Relaxed surfaces of MnCo3Ge2 (P-3m1)

Miller indices refer to the conventional cell with roughly a = 4.0 Å, c = 5.2 Å. A slab's termination, or an adsorbate's site, needn't be the most stable one. Unless it was free, the lattice is the bulk crystal's, which may come from another functional.

A (01-12) slab (18 Co, 12 Ge and 6 Mn atoms, net moment 39.4 μB), relaxed in r2SCAN:
36
Lattice="4.018 0 0 0 8.5843 0 0 0 24.7014" pbc="T T F"
Ge 2.009 2.993 7.009
Mn 2.009 5.678 7.213
Co 0 7.281 7.221
Ge 2.009 8.559 7.241
Co 0 1.535 7.256
Co 0 4.082 7.5
Ge 0 5.819 9.104
Co 2.009 1.493 9.189
Mn 0 0.014 9.269
Co 2.009 7.126 9.311
Co 2.009 4.315 9.352
Ge 0 2.8 9.491
Ge 2.009 0.04 11.185
Mn 2.009 2.805 11.34
Co 0 4.302 11.31
Co 0 7.132 11.318
Co 0 1.334 11.405
Ge 2.009 5.611 11.428
Ge 0 2.852 13.273
Co 2.009 7.129 13.296
Co 2.009 1.331 13.383
Co 2.009 4.161 13.392
Mn 0 5.658 13.361
Ge 0 8.423 13.517
Ge 2.009 5.663 15.211
Co 0 4.148 15.35
Co 0 1.337 15.39
Mn 2.009 8.449 15.432
Co 0 6.97 15.512
Ge 2.009 2.644 15.598
Co 2.009 4.381 17.202
Co 2.009 6.928 17.445
Co 2.009 1.182 17.48
Mn 0 2.785 17.488
Ge 0 8.488 17.46
Ge 0 5.47 17.692

A (02-23) slab (27 Co, 18 Ge and 9 Mn atoms, net moment 59.2 μB), relaxed in r2SCAN with the first 21 atoms held:
54
Lattice="4.018 0 0 -2.009 14.4915 0 0 0 24.9956" pbc="T T F"
Co 0 9.535 10.615
Mn 2.009 11.006 10.76
Co 0 12.476 10.906
Ge 2.009 13.738 11.267
Co 2.009 0.764 11.364
Ge 0 2.281 11.46
Co 2.009 3.543 11.822
Mn 0 5.013 11.967
Co 2.009 6.484 12.112
Ge 0 7.745 12.474
Co 2.009 9.263 12.57
Ge 0 10.78 12.667
Co 2.009 12.042 13.029
Mn 0 13.512 13.174
Co 0 0.491 13.319
Ge 2.009 1.753 13.681
Co 0 3.27 13.777
Ge 2.009 4.787 13.874
Co 0 6.049 14.235
Mn 2.009 7.52 14.381
Co 0 8.99 14.526
Mn 0 0.076 7.116
Co 2.009 1.601 7.35
Ge 0 2.838 7.533
Ge 0 5.807 7.715
Co 2.009 4.331 7.77
Co 2.009 6.824 8.35
Mn 0 8.427 8.313
Co 2.009 9.994 8.533
Ge 0 11.258 8.776
Ge 0 14.22 8.849
Co 2.009 12.745 9.006
Co 0 1.026 9.384
Mn 2.009 2.511 9.568
Co 0 3.993 9.687
Ge 2.009 5.25 10.122
Co 0 6.769 10.214
Ge 2.009 8.284 10.21
Ge 2.009 10.242 14.935
Co 0 11.754 14.922
Ge 2.009 13.276 15.023
Co 2.009 0.034 15.431
Mn 0 1.518 15.563
Co 2.009 3.016 15.82
Co 2.009 5.735 16.096
Ge 0 4.241 16.154
Ge 0 7.266 16.354
Co 2.009 8.536 16.607
Mn 0 10.106 16.83
Co 2.009 11.706 16.791
Co 2.009 14.21 17.336
Ge 0 12.743 17.414
Ge 2.009 1.202 17.549
Co 0 2.406 17.726

A (10-12) slab (18 Co, 12 Ge and 6 Mn atoms, net moment 40 μB), relaxed in r2SCAN:
36
Lattice="4.018 0 0 0 8.5843 0 0 0 25.6982" pbc="T T F"
Ge 0 3.6 7.225
Co 2.009 8.496 7.351
Mn 2.009 5.684 7.593
Ge 0 7.329 7.79
Co 0 1.202 7.976
Co 2.009 3.282 8.363
Co 0 5.304 9.067
Ge 2.009 1.105 9.371
Mn 0 2.922 9.815
Co 2.009 7.2 9.756
Ge 2.009 4.768 10.295
Co 0 0.561 10.542
Ge 0 6.873 11.195
Co 2.009 2.559 11.269
Co 0 4.431 11.798
Mn 2.009 0.096 11.868
Ge 0 1.955 12.447
Co 2.009 6.299 12.42
Ge 2.009 4.051 13.251
Co 0 8.291 13.278
Mn 0 5.91 13.83
Co 2.009 1.575 13.9
Co 0 3.447 14.429
Ge 2.009 7.717 14.503
Co 2.009 5.445 15.156
Ge 0 1.238 15.403
Mn 2.009 3.084 15.884
Co 0 7.39 15.943
Ge 0 4.901 16.327
Co 2.009 0.702 16.632
Co 0 2.724 17.335
Co 2.009 4.804 17.722
Ge 2.009 7.261 17.908
Mn 0 0.322 18.106
Co 0 6.094 18.347
Ge 2.009 2.406 18.473

A (12-31) slab (24 Co, 16 Ge and 8 Mn atoms, net moment 54.2 μB), relaxed in r2SCAN with the first 18 atoms held:
48
Lattice="6.4344 0 0 -0.1619 8.5828 0 0 0 24.2664" pbc="T T F"
Co 3.055 7.172 10.321
Ge 2.568 4.706 10.496
Co 1.794 2.451 10.765
Mn 1.255 0.024 10.957
Co 0.553 6.179 11.149
Ge 6.213 3.924 11.418
Co 5.726 1.458 11.593
Ge 5.078 7.575 11.769
Co 4.303 5.32 12.037
Mn 3.764 2.892 12.229
Co 3.224 0.465 12.422
Ge 2.288 6.793 12.69
Co 1.801 4.327 12.866
Ge 1.314 1.861 13.041
Co 0.378 8.188 13.309
Mn 6.273 5.761 13.502
Co 5.733 3.334 13.694
Ge 4.959 1.079 13.963
Mn -0.123 8.561 7.174
Ge 4.878 3.786 7.546
Co 5.577 6.043 7.461
Ge 3.863 7.68 7.84
Co 4.514 1.449 8
Co 3.042 5.414 8.229
Mn 2.478 2.872 8.335
Co 2.059 0.348 8.599
Ge 1.023 6.675 8.814
Ge 0.151 1.852 9.116
Co 0.49 4.33 9.073
Co 5.621 8.154 9.5
Mn 4.976 5.751 9.721
Co 4.456 3.333 9.904
Ge 3.737 1.051 10.188
Co 4.284 7.178 14.076
Ge 3.801 4.743 14.275
Co 3.096 2.454 14.538
Mn 2.548 0.042 14.728
Co 1.688 6.234 15.071
Ge 0.937 3.983 15.309
Co 0.625 1.493 15.401
Ge -0.107 7.713 15.63
Co 5.487 5.473 15.832
Mn 5.034 2.917 16.095
Co 4.49 0.372 16.228
Co 2.977 4.329 16.462
Ge 3.51 6.686 16.536
Ge 2.674 1.986 16.894
Co 1.783 8.319 17.008

A (01-13) slab (21 Co, 14 Ge and 7 Mn atoms, net moment 46.8 μB), relaxed in r2SCAN with the first 16 atoms held:
42
Lattice="4.018 0 0 -2.009 11.5858 0 0 0 24.4635" pbc="T T F"
Co 2.009 7.713 10.21
Mn 0 6.271 10.531
Ge 0 3.517 10.903
Co 2.009 4.828 10.853
Co 2.009 2.045 11.286
Ge 0 0.574 11.668
Co 0 10.848 11.719
Mn 2.009 9.406 12.041
Ge 2.009 6.652 12.413
Co 0 7.964 12.362
Co 0 5.18 12.795
Co 0 2.397 13.228
Ge 2.009 3.709 13.178
Mn 2.009 0.955 13.55
Ge 0 9.787 13.922
Co 2.009 11.099 13.871
Co 2.009 1.39 7.237
Ge 0 2.72 7.163
Mn 2.009 11.454 7.523
Ge 2.009 8.766 7.781
Co 0 9.949 8.046
Co 0 7.358 8.272
Ge 2.009 5.864 8.565
Co 0 4.592 8.725
Mn 2.009 3.15 8.949
Ge 2.009 0.348 9.368
Co 0 1.667 9.375
Co 2.009 10.505 9.831
Ge 0 9.031 10.217
Co 2.009 8.299 14.264
Co 2.009 5.544 14.749
Ge 0 6.874 14.726
Mn 0 4.119 14.995
Co 2.009 2.652 15.438
Ge 0 1.304 15.512
Co 0 11.404 15.836
Co 0 8.83 16.07
Ge 2.009 9.997 16.345
Mn 2.009 7.31 16.593
Co 0 5.778 16.814
Ge 2.009 4.527 17.072
Co 0 3.125 17.171
